Relaxed structures: P4/nmm CaHBr(001) on Fd-3m C(100)

4 cells of CaHBr(001) on 9 of C(100), with [010] along [011]; the film is strained by −1.7% and −1.7% in the plane and +2.4% along its normal. The learned potential PET-MAD placed the film on the substrate, for up to three pairs of terminations. DFT then relaxed up to 6 Å on each side of the interface, with the rest of the substrate held and the rest of the film rigid, and the same atoms of each slab alone.

The strained slab of P4/nmm CaHBr(001) alone (24 Br, 24 Ca and 24 H atoms), relaxed in r2SCAN+rVV10:
72
Lattice="7.5494 0 0 0 7.5494 0 0 0 34.56" pbc="T T F"
Br 2.748 3.6 6.538
Br 6.521 3.6 6.536
Br 2.748 7.375 6.538
Br 6.523 7.374 6.536
Ca 0.862 1.712 7.92
Ca 4.636 1.712 7.918
Ca 0.863 5.487 7.919
Ca 4.637 5.487 7.918
H 2.75 1.71 9.227
H 6.523 1.711 9.225
H 0.861 3.599 9.226
H 4.638 3.597 9.226
H 2.749 5.486 9.226
H 6.526 5.484 9.224
H 0.863 7.37 9.227
H 4.638 7.372 9.226
Ca 2.75 3.597 10.537
Ca 6.524 3.598 10.536
Ca 2.75 7.372 10.537
Ca 6.525 7.372 10.537
Br 0.864 1.707 11.877
Br 4.638 1.707 11.877
Br 0.864 5.482 11.877
Br 4.638 5.482 11.877
Br 2.753 3.597 14.612
Br 6.528 3.597 14.612
Br 2.753 7.371 14.612
Br 6.528 7.371 14.612
Ca 0.866 1.709 15.965
Ca 4.641 1.709 15.965
Ca 0.866 5.484 15.965
Ca 4.641 5.484 15.965
H 2.755 1.705 17.281
H 6.53 1.705 17.281
H 0.862 3.598 17.281
H 4.637 3.598 17.281
H 2.755 5.479 17.281
H 6.53 5.479 17.281
H 0.862 7.372 17.281
H 4.637 7.372 17.281
Ca 2.751 3.594 18.597
Ca 6.526 3.594 18.597
Ca 2.751 7.369 18.597
Ca 6.526 7.369 18.597
Br 0.864 1.707 19.95
Br 4.638 1.707 19.95
Br 0.864 5.482 19.95
Br 4.638 5.482 19.95
Br 2.753 3.597 22.684
Br 6.528 3.597 22.684
Br 2.753 7.371 22.684
Br 6.528 7.371 22.684
Ca 0.861 1.711 24.021
Ca 4.635 1.711 24.021
Ca 0.861 5.486 24.021
Ca 4.635 5.486 24.021
H 2.749 1.708 25.334
H 6.524 1.708 25.334
H 0.863 3.6 25.334
H 4.638 3.6 25.334
H 2.749 5.483 25.334
H 6.524 5.483 25.334
H 0.863 7.374 25.334
H 4.638 7.374 25.334
Ca 2.751 3.599 26.64
Ca 6.526 3.599 26.64
Ca 2.751 7.374 26.64
Ca 6.526 7.374 26.64
Br 0.863 1.713 28.024
Br 4.638 1.713 28.024
Br 0.863 5.488 28.024
Br 4.638 5.488 28.024
